Relaxed structures from a DFT study of Sn on C's site at the intrinsic stacking fault on (111) in C (Fd-3m)

They can include metastable forms, forms that only their symmetry keeps from distorting, and reference structures, such as a clean host or a free molecule. Many lattices were held, and may come from another functional. Learned potentials proposed many of the starting structures, and made any amorphous part.

A periodic cell with the fault and a point defect at one site (263 C and 1 Sn atoms), relaxed in r2SCAN:
264
Lattice="7.5537 -4.3611 0 0 8.7223 0 0 0 22.6721" pbc="T T T"
C 6.294 -2.18 1.497
C 0.002 0.001 1.494
C 2.518 0 1.499
C 5.034 0.001 1.494
C 1.259 2.18 1.499
C 3.777 2.18 1.499
C 6.296 2.181 1.497
C -0.001 4.361 1.497
C 2.518 4.359 1.494
C 5.037 4.361 1.497
C 1.259 6.54 1.497
C 3.777 6.54 1.497
C 5.036 -2.908 2.01
C 1.259 -0.727 2.009
C 3.777 -0.727 2.009
C 6.29 -0.724 2.004
C 0 1.453 2.009
C 2.518 1.453 2.014
C 5.036 1.454 2.009
C 1.259 3.634 2.009
C 3.777 3.634 2.009
C 6.301 3.637 2.005
C 0 5.814 2.011
C 2.518 5.808 2.005
C 5.036 -2.908 3.549
C 7.551 -2.905 3.545
C 3.777 -0.731 3.545
C 6.286 -0.722 3.536
C 5.039 1.456 3.545
C 1.256 3.635 3.545
C 3.781 3.635 3.545
C 6.304 3.639 3.536
C 0.001 5.814 3.549
C 2.518 5.804 3.536
C 1.26 7.991 3.545
C 2.518 1.453 3.555
C 7.536 -1.443 4.04
C 5.055 2.918 4.04
C 2.518 7.247 4.04
C 6.298 -3.632 4.06
C 5.033 -1.453 4.06
C 1.257 0.725 4.063
C 3.78 0.725 4.064
C 6.293 0.729 4.06
C 2.518 2.91 4.063
C 1.258 5.084 4.06
C 3.779 5.084 4.06
C 0.004 7.269 4.06
C 6.296 -3.628 5.603
C 5.031 -1.456 5.603
C 7.523 -1.436 5.558
C 1.249 0.721 5.603
C 3.788 0.721 5.603
C 6.295 0.733 5.603
C 2.518 2.919 5.603
C 5.067 2.925 5.558
C 1.255 5.084 5.603
C 3.782 5.084 5.603
C 2.518 7.233 5.558
C 0.006 7.266 5.603
C 6.281 -2.175 6.114
C 2.518 -0.07 6.074
C 5.039 -0.002 6.122
C 7.543 0.009 6.114
C 1.199 2.215 6.074
C 3.837 2.215 6.074
C 6.309 2.186 6.114
C 2.518 4.364 6.122
C 5.048 4.371 6.114
C 7.551 4.359 6.122
C 1.257 6.527 6.114
C 3.78 6.527 6.114
C 2.518 -0.316 7.559
C 0.986 2.338 7.559
C 4.051 2.338 7.559
C 6.244 -2.173 7.678
C 0 0 7.669
C 5.037 0 7.669
C 7.522 0.041 7.678
C 6.346 2.188 7.678
C 2.518 4.362 7.669
C 5.068 4.402 7.678
C 1.24 6.493 7.678
C 3.796 6.493 7.678
C 5.036 -2.907 8.191
C 7.479 -2.882 8.178
C 3.793 -0.805 8.178
C 6.28 -0.718 8.195
Sn 2.518 1.454 8.187
C 5.112 1.479 8.178
C 6.31 3.643 8.195
C 1.199 3.686 8.178
C 3.837 3.687 8.178
C 0 5.815 8.191
C 2.518 5.797 8.195
C 1.244 7.917 8.178
C 5.036 -2.908 9.745
C 6.286 -0.722 9.746
C 6.304 3.639 9.746
C 0 5.815 9.745
C 2.518 5.805 9.747
C 7.546 -2.898 9.755
C 3.772 -0.739 9.754
C 5.044 1.463 9.755
C 1.247 3.636 9.755
C 3.789 3.636 9.755
C 1.264 7.984 9.754
C 2.518 1.453 10.064
C 6.295 -3.631 10.269
C 5.033 -1.456 10.269
C 7.546 -1.449 10.273
C 1.242 0.717 10.348
C 3.795 0.716 10.348
C 6.295 0.731 10.269
C 2.518 2.927 10.348
C 5.044 2.912 10.273
C 1.256 5.086 10.269
C 3.781 5.086 10.269
C 0.003 7.266 10.269
C 2.518 7.259 10.272
C 2.518 -1.453 11.843
C 5.038 -1.457 11.84
C 6.299 0.726 11.84
C 0.001 2.907 11.843
C 5.035 2.907 11.843
C 7.551 2.904 11.84
C 1.258 5.091 11.84
C 3.779 5.091 11.84
C 6.291 5.088 11.84
C 1.232 0.711 11.888
C 3.804 0.711 11.888
C 2.518 2.939 11.888
C 5.036 -2.908 12.36
C 7.543 -2.909 12.379
C 3.783 -0.736 12.379
C 6.296 -0.728 12.36
C 2.518 1.453 12.395
C 5.047 1.453 12.379
C 1.255 3.644 12.379
C 3.781 3.644 12.379
C 6.293 3.633 12.36
C 0 5.815 12.36
C 2.518 5.816 12.36
C 1.253 7.986 12.379
C 5.036 -2.908 13.924
C 7.548 -2.905 13.933
C 3.778 -0.733 13.933
C 6.293 -0.726 13.925
C 2.518 1.454 13.94
C 5.041 1.456 13.934
C 1.254 3.638 13.934
C 3.782 3.638 13.933
C 6.296 3.635 13.925
C 0 5.815 13.924
C 2.518 5.813 13.925
C 1.258 7.989 13.933
C 5.037 -1.455 14.444
C 7.551 -1.452 14.447
C 1.257 0.725 14.449
C 3.779 0.725 14.449
C 6.297 0.727 14.444
C 2.518 2.91 14.449
C 5.039 2.909 14.447
C 1.258 5.089 14.444
C 3.778 5.089 14.444
C 6.293 5.088 14.444
C -0.001 7.267 14.444
C 2.518 7.265 14.447
C 5.037 -1.455 15.98
C 7.552 -1.453 15.981
C 1.258 0.726 15.982
C 3.778 0.726 15.981
C 6.296 0.726 15.98
C 2.518 2.909 15.982
C 5.037 2.908 15.981
C 7.553 2.906 15.98
C 1.259 5.089 15.98
C 3.777 5.089 15.98
C 6.294 5.087 15.98
C 2.518 7.267 15.981
C 3.777 -2.181 16.492
C 6.295 -2.181 16.492
C 2.518 -0.001 16.492
C 5.037 -0.001 16.492
C 1.258 2.181 16.492
C 3.778 2.181 16.492
C 6.295 2.18 16.492
C 0 4.361 16.492
C 2.518 4.362 16.492
C 5.036 4.361 16.493
C 7.553 4.36 16.492
C 1.259 6.541 16.493
C 3.777 -2.181 18.028
C 6.295 -2.181 18.028
C 2.518 -0.001 18.028
C 5.037 -0.001 18.028
C 1.259 2.18 18.028
C 3.777 2.18 18.028
C 6.295 2.18 18.028
C 0 4.361 18.028
C 2.518 4.361 18.028
C 5.036 4.361 18.028
C 1.259 6.542 18.028
C 0 8.722 18.028
C 5.036 -2.908 18.54
C 1.259 -0.727 18.539
C 3.777 -0.727 18.539
C 6.295 -0.727 18.54
C 0 1.453 18.539
C 2.518 1.453 18.539
C 5.036 1.453 18.539
C 1.259 3.634 18.539
C 3.777 3.634 18.539
C 6.295 3.634 18.539
C 0 5.815 18.54
C 2.518 5.815 18.54
C 5.036 -2.908 20.075
C 1.259 -0.727 20.075
C 3.777 -0.727 20.075
C 6.295 -0.727 20.075
C 0.001 1.453 20.075
C 2.518 1.453 20.074
C 5.036 1.453 20.075
C 1.259 3.634 20.075
C 3.777 3.634 20.075
C 6.295 3.634 20.075
C 0 5.814 20.075
C 2.518 5.814 20.075
C 6.295 -3.635 20.586
C 2.518 -1.454 20.587
C 5.036 -1.454 20.586
C 1.26 0.727 20.586
C 3.777 0.727 20.586
C 6.295 0.727 20.586
C 0 2.907 20.587
C 2.518 2.906 20.586
C 5.036 2.907 20.587
C 1.259 5.087 20.586
C 3.777 5.087 20.586
C 0 7.268 20.586
C 6.295 -3.635 22.122
C 2.518 -1.454 22.123
C 5.036 -1.454 22.122
C 1.26 0.727 22.122
C 3.777 0.727 22.121
C 6.295 0.727 22.122
C 0 2.907 22.123
C 2.518 2.906 22.121
C 5.036 2.907 22.123
C 1.259 5.087 22.122
C 3.777 5.087 22.122
C 0.001 7.268 22.122
C 3.777 -2.181 22.634
C 6.295 -2.181 22.634
C 0.002 0 22.632
C 2.518 0 22.634
C 5.035 0 22.632
C 1.26 2.18 22.634
C 3.777 2.18 22.634
C 6.296 2.18 22.634
C 0 4.361 22.634
C 2.518 4.359 22.632
C 5.036 4.361 22.634
C 1.259 6.541 22.634

A periodic cell with the fault and a point defect at one site (263 C and 1 Sn atoms), relaxed in r2SCAN:
264
Lattice="7.5537 -4.3611 0 0 8.7223 0 0 0 22.6721" pbc="T T T"
C 2.518 -0.313 1.393
C 0.989 2.336 1.393
C 4.048 2.336 1.393
C 6.244 -2.174 1.509
C 5.037 -0.001 1.499
C 7.522 0.04 1.509
C 6.346 2.188 1.509
C 2.518 4.361 1.499
C 5.068 4.401 1.509
C 1.24 6.493 1.509
C 3.796 6.493 1.509
C 0 8.721 1.499
C 5.036 -2.908 2.022
C 7.479 -2.883 2.009
C 3.793 -0.805 2.009
C 6.28 -0.719 2.025
Sn 2.518 1.453 2.037
C 5.111 1.478 2.009
C 6.31 3.642 2.025
C 1.2 3.686 2.009
C 3.836 3.686 2.009
C 0 5.814 2.022
C 2.518 5.797 2.025
C 1.243 7.917 2.009
C 5.036 -2.908 3.58
C 7.546 -2.899 3.586
C 3.774 -0.739 3.586
C 6.287 -0.723 3.578
C 5.045 1.462 3.586
C 1.248 3.637 3.586
C 3.789 3.637 3.586
C 6.303 3.638 3.578
C 0.001 5.814 3.58
C 2.518 5.805 3.578
C 1.263 7.983 3.586
C 2.519 1.453 3.919
C 6.295 -3.633 4.099
C 5.035 -1.456 4.099
C 7.546 -1.45 4.099
C 6.296 0.728 4.099
C 5.044 2.911 4.099
C 1.258 5.087 4.099
C 3.779 5.087 4.099
C 0.002 7.267 4.099
C 2.518 7.259 4.099
C 1.237 0.714 4.179
C 3.8 0.713 4.179
C 2.518 2.932 4.179
C 5.039 -1.456 5.648
C 7.551 -1.452 5.647
C 6.298 0.725 5.648
C 5.04 2.909 5.647
C 7.552 2.905 5.648
C 1.259 5.09 5.648
C 3.778 5.09 5.648
C 6.293 5.086 5.648
C 2.518 7.264 5.647
C 1.228 0.708 5.693
C 3.809 0.708 5.693
C 2.518 2.943 5.693
C 3.779 -2.181 6.16
C 6.294 -2.182 6.16
C 2.518 -0.01 6.177
C 5.051 -0.009 6.186
C 1.251 2.185 6.177
C 3.785 2.185 6.177
C 6.296 2.179 6.16
C 0.001 4.362 6.16
C 2.518 4.378 6.186
C 5.036 4.362 6.16
C 7.539 4.352 6.186
C 1.258 6.541 6.16
C 3.778 -2.181 7.702
C 6.295 -2.182 7.702
C 2.518 -0.005 7.709
C 5.046 -0.006 7.714
C 1.256 2.182 7.709
C 3.781 2.182 7.709
C 6.295 2.179 7.702
C 0.001 4.361 7.702
C 2.518 4.372 7.714
C 5.036 4.361 7.703
C 7.545 4.355 7.714
C 1.259 6.542 7.702
C 5.036 -2.908 8.215
C 7.551 -2.909 8.219
C 3.78 -0.729 8.219
C 6.299 -0.73 8.221
C 2.518 1.453 8.216
C 5.039 1.452 8.219
C 1.259 3.637 8.219
C 3.778 3.637 8.219
C 6.291 3.631 8.221
C 0 5.815 8.215
C 2.518 5.819 8.221
C 1.257 7.993 8.219
C 5.036 -2.908 9.752
C 7.553 -2.908 9.753
C 3.778 -0.728 9.754
C 6.298 -0.729 9.754
C 2.518 1.453 9.752
C 5.037 1.453 9.753
C 1.259 3.635 9.754
C 3.778 3.635 9.754
C 6.292 3.632 9.754
C 0 5.815 9.752
C 2.518 5.818 9.754
C 1.259 7.994 9.754
C 2.518 -1.453 10.271
C 5.037 -1.455 10.269
C 1.259 0.726 10.268
C 3.778 0.726 10.268
C 6.296 0.726 10.269
C 0.001 2.907 10.271
C 2.518 2.908 10.268
C 5.036 2.907 10.271
C 1.259 5.089 10.269
C 3.777 5.089 10.269
C 6.294 5.087 10.269
C -0.001 7.268 10.269
C 6.294 -3.635 11.827
C 2.518 -1.453 11.828
C 5.036 -1.454 11.827
C 1.259 0.727 11.827
C 3.777 0.726 11.827
C 6.295 0.726 11.827
C 0.001 2.907 11.828
C 2.518 2.907 11.827
C 5.035 2.907 11.828
C 1.259 5.088 11.827
C 3.777 5.088 11.827
C 0 7.268 11.827
C 5.036 -2.908 12.347
C 1.259 -0.727 12.347
C 3.777 -0.727 12.347
C 6.295 -0.727 12.347
C 0 1.453 12.347
C 2.518 1.453 12.346
C 5.036 1.453 12.347
C 1.259 3.634 12.347
C 3.777 3.634 12.347
C 6.295 3.634 12.347
C 0 5.815 12.347
C 2.518 5.815 12.347
C 5.036 -2.908 13.905
C 1.259 -0.727 13.905
C 3.777 -0.727 13.905
C 6.295 -0.727 13.905
C 0 1.453 13.905
C 2.518 1.453 13.904
C 5.036 1.453 13.905
C 1.259 3.634 13.905
C 3.777 3.634 13.905
C 6.295 3.634 13.905
C 0 5.815 13.904
C 2.518 5.815 13.905
C 6.295 -3.634 14.421
C 2.518 -1.454 14.421
C 5.036 -1.454 14.421
C 1.259 0.727 14.42
C 3.777 0.727 14.42
C 6.295 0.727 14.421
C 0 2.907 14.421
C 2.518 2.907 14.42
C 5.036 2.907 14.421
C 1.259 5.088 14.421
C 3.777 5.088 14.421
C 0 7.268 14.421
C 6.295 -3.634 15.955
C 2.518 -1.454 15.956
C 5.035 -1.454 15.955
C 1.26 0.727 15.954
C 3.776 0.727 15.954
C 6.295 0.727 15.955
C 0 2.907 15.956
C 2.518 2.906 15.955
C 5.036 2.907 15.956
C 1.259 5.087 15.955
C 3.777 5.087 15.955
C 0 7.268 15.955
C 3.777 -2.181 16.467
C 6.294 -2.181 16.467
C 0.001 0 16.465
C 2.518 0 16.467
C 5.035 0 16.465
C 1.259 2.18 16.467
C 3.776 2.18 16.467
C 6.295 2.18 16.467
C 0 4.361 16.467
C 2.518 4.359 16.465
C 5.036 4.361 16.467
C 1.259 6.541 16.467
C 6.294 -2.18 18.002
C 0.002 0.001 17.998
C 2.518 0 18.004
C 5.034 0.001 17.998
C 7.553 0 18.002
C 1.259 2.18 18.004
C 3.777 2.18 18.004
C 6.296 2.181 18.002
C 2.518 4.359 17.999
C 5.037 4.361 18.002
C 1.259 6.54 18.002
C 3.777 6.54 18.002
C 5.036 -2.908 18.515
C 1.259 -0.727 18.513
C 3.777 -0.727 18.513
C 6.29 -0.724 18.509
C 0 1.453 18.513
C 2.518 1.453 18.519
C 5.036 1.453 18.513
C 1.259 3.634 18.513
C 3.777 3.634 18.513
C 6.3 3.637 18.509
C 0 5.814 18.515
C 2.518 5.808 18.509
C 7.551 -2.905 20.049
C 3.776 -0.731 20.049
C 6.286 -0.722 20.041
C 5.039 1.456 20.049
C 1.255 3.635 20.049
C 3.781 3.635 20.049
C 6.304 3.639 20.041
C 2.518 5.804 20.041
C 1.26 7.991 20.049
C 5.036 -2.908 20.053
C 2.518 1.453 20.059
C 0 5.814 20.053
C 7.536 -1.444 20.545
C 5.054 2.917 20.545
C 2.518 7.247 20.545
C 6.297 -3.632 20.564
C 5.033 -1.454 20.564
C 1.257 0.725 20.568
C 3.779 0.725 20.568
C 6.293 0.729 20.563
C 2.518 2.909 20.568
C 1.258 5.084 20.564
C 3.778 5.084 20.564
C 0.004 7.269 20.564
C 6.296 -3.629 22.106
C 5.031 -1.457 22.106
C 7.524 -1.437 22.064
C 1.249 0.72 22.108
C 3.787 0.721 22.108
C 6.295 0.732 22.106
C 2.518 2.918 22.108
C 5.066 2.924 22.064
C 1.255 5.084 22.106
C 3.782 5.084 22.106
C 2.518 7.233 22.064
C 0.006 7.266 22.106
C 6.281 -2.176 22.618
C 2.518 -0.068 22.58
C 5.039 -0.002 22.625
C 7.543 0.009 22.618
C 1.201 2.214 22.58
C 3.836 2.214 22.58
C 6.309 2.185 22.618
C 2.518 4.364 22.625
C 5.048 4.37 22.618
C 7.551 4.359 22.625
C 1.257 6.526 22.618
C 3.78 6.526 22.618

A periodic cell with the fault and a point defect at one site (263 C and 1 Sn atoms), relaxed in r2SCAN:
264
Lattice="7.5537 -4.3611 0 0 8.7223 0 0 0 22.6721" pbc="T T T"
C 3.769 -2.176 1.522
C 6.283 -2.178 1.53
C 2.527 0.009 1.53
C 5.036 0 1.524
C 1.271 2.183 1.53
C 3.786 2.185 1.521
C 6.299 2.168 1.53
C 0.001 4.351 1.522
C 2.518 4.361 1.524
C 5.028 4.37 1.53
C 1.256 6.53 1.53
C 0.001 0 1.864
C 5.028 -2.903 2.043
C 3.778 -0.725 2.042
C 6.293 -0.728 2.042
C 2.526 1.458 2.043
C 5.038 1.452 2.042
C 1.261 3.634 2.042
C 3.777 3.636 2.042
C 0.001 5.806 2.043
C 2.517 5.814 2.042
C 1.281 -0.74 2.123
C 0 1.479 2.123
C 6.273 3.621 2.123
C 5.033 -2.905 3.591
C 1.291 -0.745 3.637
C 3.78 -0.728 3.592
C 6.295 -0.724 3.592
C 0.001 1.491 3.637
C 2.522 1.456 3.591
C 5.034 1.452 3.592
C 1.26 3.637 3.592
C 3.775 3.633 3.592
C 6.263 3.616 3.637
C 0.001 5.81 3.591
C 2.521 5.813 3.592
C 6.287 -3.63 4.121
C 2.533 -1.462 4.13
C 5.037 -1.452 4.104
C 1.267 0.731 4.121
C 3.778 0.726 4.104
C 6.294 0.727 4.104
C 0 2.925 4.13
C 2.518 2.909 4.104
C 5.021 2.899 4.13
C 1.261 5.088 4.104
C 3.776 5.087 4.104
C 0 7.259 4.121
C 5.037 -1.453 5.647
C 3.777 0.726 5.647
C 6.294 0.728 5.646
C 2.518 2.908 5.646
C 1.26 5.089 5.647
C 3.777 5.087 5.646
C 6.291 -3.632 5.653
C 2.528 -1.459 5.658
C 1.263 0.729 5.653
C 0 2.919 5.658
C 5.027 2.902 5.658
C 0 7.264 5.653
C 3.781 -2.183 6.165
C 6.295 -2.177 6.163
C 0 0 6.16
C 2.521 -0.001 6.163
C 5.036 0 6.158
C 1.26 2.184 6.163
C 3.773 2.178 6.165
C 6.293 2.179 6.163
C 0 4.366 6.165
C 2.518 4.361 6.158
C 5.033 4.36 6.163
C 1.262 6.54 6.163
C 3.78 -2.182 7.7
C 6.295 -2.179 7.699
C 0.001 0 7.697
C 2.52 0 7.699
C 5.036 0 7.697
C 1.26 2.182 7.699
C 3.774 2.179 7.7
C 6.295 2.18 7.699
C 0 4.365 7.7
C 2.518 4.361 7.697
C 5.035 4.361 7.699
C 1.26 6.541 7.699
C 5.037 -2.907 8.212
C 1.26 -0.727 8.21
C 3.778 -0.727 8.21
C 6.295 -0.725 8.211
C 0 1.455 8.21
C 2.518 1.454 8.212
C 5.035 1.454 8.21
C 1.259 3.636 8.21
C 3.776 3.634 8.21
C 6.295 3.634 8.21
C 0.001 5.816 8.212
C 2.519 5.814 8.21
C 5.037 -2.907 9.746
C 1.259 -0.727 9.745
C 3.778 -0.727 9.745
C 6.295 -0.726 9.745
C 0.001 1.454 9.745
C 2.518 1.454 9.746
C 5.036 1.454 9.745
C 1.26 3.635 9.745
C 3.777 3.635 9.745
C 6.296 3.635 9.745
C 0.001 5.816 9.746
C 2.519 5.815 9.745
C 6.295 -3.634 10.261
C 2.519 -1.453 10.261
C 5.036 -1.453 10.262
C 1.26 0.727 10.261
C 3.777 0.727 10.262
C 6.295 0.727 10.262
C 0 2.908 10.261
C 2.518 2.908 10.261
C 5.036 2.908 10.261
C 1.26 5.088 10.262
C 3.778 5.088 10.262
C 0.001 7.269 10.261
C 6.296 -3.634 11.819
C 2.518 -1.453 11.819
C 5.036 -1.453 11.819
C 1.259 0.727 11.819
C 3.777 0.727 11.819
C 6.295 0.727 11.819
C 0.001 2.908 11.819
C 2.518 2.908 11.819
C 5.037 2.908 11.819
C 1.26 5.088 11.819
C 3.778 5.088 11.819
C 0.001 7.269 11.819
C 5.037 -2.907 12.339
C 1.259 -0.726 12.339
C 3.777 -0.726 12.339
C 6.295 -0.727 12.339
C 0.001 1.454 12.339
C 2.518 1.454 12.339
C 5.036 1.454 12.339
C 1.26 3.635 12.339
C 3.777 3.635 12.339
C 6.296 3.635 12.339
C 0.001 5.815 12.339
C 2.518 5.815 12.339
C 5.036 -2.907 13.897
C 1.259 -0.727 13.896
C 3.777 -0.727 13.896
C 6.295 -0.727 13.896
C 0.001 1.453 13.896
C 2.518 1.454 13.897
C 5.037 1.454 13.896
C 1.26 3.634 13.896
C 3.778 3.635 13.896
C 6.296 3.635 13.896
C 0.001 5.815 13.897
C 2.518 5.815 13.896
C 6.296 -3.634 14.413
C 2.517 -1.453 14.411
C 5.036 -1.453 14.412
C 1.259 0.727 14.413
C 3.778 0.727 14.412
C 6.295 0.727 14.412
C 0.001 2.906 14.411
C 2.519 2.908 14.412
C 5.038 2.908 14.411
C 1.26 5.088 14.412
C 3.777 5.088 14.412
C 0.001 7.269 14.413
C 6.295 -3.634 15.949
C 2.516 -1.453 15.943
C 5.035 -1.453 15.946
C 1.259 0.727 15.949
C 3.778 0.728 15.946
C 6.295 0.726 15.946
C 0 2.905 15.943
C 2.52 2.908 15.946
C 5.038 2.909 15.943
C 1.259 5.087 15.946
C 3.776 5.089 15.946
C 0.001 7.269 15.949
C 3.772 -2.178 16.454
C 6.295 -2.18 16.458
C 0.001 0 16.463
C 2.519 0 16.458
C 5.036 0 16.459
C 1.26 2.181 16.458
C 3.783 2.184 16.454
C 6.295 2.18 16.458
C 0.001 4.355 16.454
C 2.518 4.361 16.459
C 5.036 4.361 16.458
C 1.26 6.541 16.458
C 3.768 -2.176 17.985
C 6.291 -2.18 17.994
C 0.001 0 18.004
C 2.521 0.003 17.994
C 5.036 0 17.997
C 1.263 2.182 17.994
C 3.786 2.186 17.985
C 6.296 2.176 17.994
C 0 4.351 17.985
C 2.518 4.361 17.997
C 5.033 4.364 17.994
C 1.259 6.538 17.994
C 5.018 -2.897 18.489
C 1.262 -0.728 18.512
C 3.775 -0.724 18.508
C 6.294 -0.73 18.508
C 0.001 1.456 18.512
C 2.537 1.464 18.489
C 5.04 1.454 18.508
C 1.261 3.631 18.508
C 3.78 3.637 18.508
C 6.293 3.633 18.512
C 0.001 5.794 18.489
C 2.515 5.815 18.508
C 5.006 -2.89 20.008
C 2.548 1.471 20.008
C 0.001 5.78 20.008
C 1.269 -0.733 20.052
C 3.777 -0.721 20.05
C 6.29 -0.73 20.05
C 0 1.465 20.052
C 5.042 1.451 20.05
C 1.264 3.631 20.05
C 3.778 3.64 20.05
C 6.285 3.628 20.052
C 2.513 5.812 20.05
C 6.237 -3.601 20.524
C 1.318 0.761 20.524
C 0.001 7.201 20.524
C 2.521 -1.455 20.569
C 5.025 -1.444 20.563
C 3.792 0.732 20.563
C 6.293 0.712 20.562
C 0.001 2.911 20.569
C 2.53 2.917 20.563
C 5.034 2.906 20.569
C 1.262 5.073 20.563
C 3.763 5.093 20.563
C 6.025 -3.479 22.009
C 1.53 0.883 22.009
C 0 6.956 22.009
C 2.519 -1.454 22.115
C 5.004 -1.414 22.125
C 3.829 0.734 22.125
C 6.276 0.678 22.125
C 0.001 2.908 22.115
C 2.551 2.948 22.125
C 5.036 2.907 22.115
C 1.279 5.04 22.125
C 3.726 5.095 22.125
C 3.762 -2.172 22.641
C 6.236 -2.128 22.625
C 2.594 0.025 22.625
C 5.036 0 22.639
C 6.279 2.102 22.625
C 1.319 2.233 22.625
C 3.792 2.189 22.641
C 0.001 4.344 22.641
C 2.519 4.361 22.639
C 4.961 4.386 22.625
C 1.275 6.464 22.625
Sn 0.001 0 22.653
